Relaxed crystal structures

AuO2 (P42/mnm), relaxed in r2SCAN:
{"group": "P4_2/mnm", "cell": {"a": 4.568, "c": 3.396}, "sites": [["Au", "2a", 0, 0, 0], ["O", "4f", 0.3116, 0.3116, 0]]}

AuO2 (Pnnm), relaxed in r2SCAN:
{"group": "Pnnm", "cell": {"a": 3.822, "b": 7.321, "c": 3.016}, "sites": [["Au", "2a", 0, 0, 0], ["O", "4g", 0.2258, 0.3978, 0]]}

SnAs2 (Pnnm), relaxed in r2SCAN:
{"group": "Pnnm", "cell": {"a": 5.362, "b": 6.785, "c": 4.127}, "sites": [["Sn", "2a", 0, 0, 0], ["As", "4g", 0.1765, 0.3933, 0]]}

Ga (Pnnm), relaxed in r2SCAN:
{"group": "Pnnm", "cell": {"a": 6.21, "b": 6.493, "c": 2.866}, "sites": [["Ga", "2a", 0, 0, 0], ["Ga", "4g", 0.1594, 0.3749, 0]]}

Ga (Pnnm), relaxed in PBEsol:
{"group": "Pnnm", "cell": {"a": 6.208, "b": 6.46, "c": 2.84}, "sites": [["Ga", "2a", 0, 0, 0], ["Ga", "4g", 0.1589, 0.3728, 0]]}

Hg (Immm), relaxed in r2SCAN:
{"group": "Immm", "cell": {"a": 3.073, "b": 5.457, "c": 9.501}, "sites": [["Hg", "2a", 0, 0, 0], ["Hg", "4j", 0.5, 0, 0.3282]]}

Hg (Immm), relaxed in r2SCAN:
{"group": "Immm", "cell": {"a": 2.997, "b": 3.135, "c": 16.776}, "sites": [["Hg", "2a", 0, 0, 0], ["Hg", "4j", 0.5, 0, 0.3311]]}

Au2Be (Pnnm), relaxed in r2SCAN:
{"group": "Pnnm", "cell": {"a": 3.402, "b": 6.781, "c": 3.936}, "sites": [["Be", "2a", 0, 0, 0], ["Au", "4g", 0.2604, 0.332, 0]]}

Hg2Zn (Pnnm), relaxed in r2SCAN:
{"group": "Pnnm", "cell": {"a": 4.726, "b": 7.788, "c": 3.723}, "sites": [["Zn", "2a", 0, 0, 0], ["Hg", "4g", 0.1577, 0.335, 0]]}

Hg (Im-3m), relaxed in r2SCAN:
{"group": "Im-3m", "cell": {"a": 3.78}, "sites": [["Hg", "2a", 0, 0, 0]]}

Hg2Cd (Pnnm), relaxed in r2SCAN:
{"group": "Pnnm", "cell": {"a": 4.188, "b": 8.629, "c": 4.024}, "sites": [["Cd", "2a", 0, 0, 0], ["Hg", "4g", 0.0902, 0.3337, 0]]}

Hg2Cd (Pnnm), relaxed in r2SCAN:
{"group": "Pnnm", "cell": {"a": 4.127, "b": 8.601, "c": 4.073}, "sites": [["Cd", "2a", 0, 0, 0], ["Hg", "4g", 0.0743, 0.3336, 0]]}
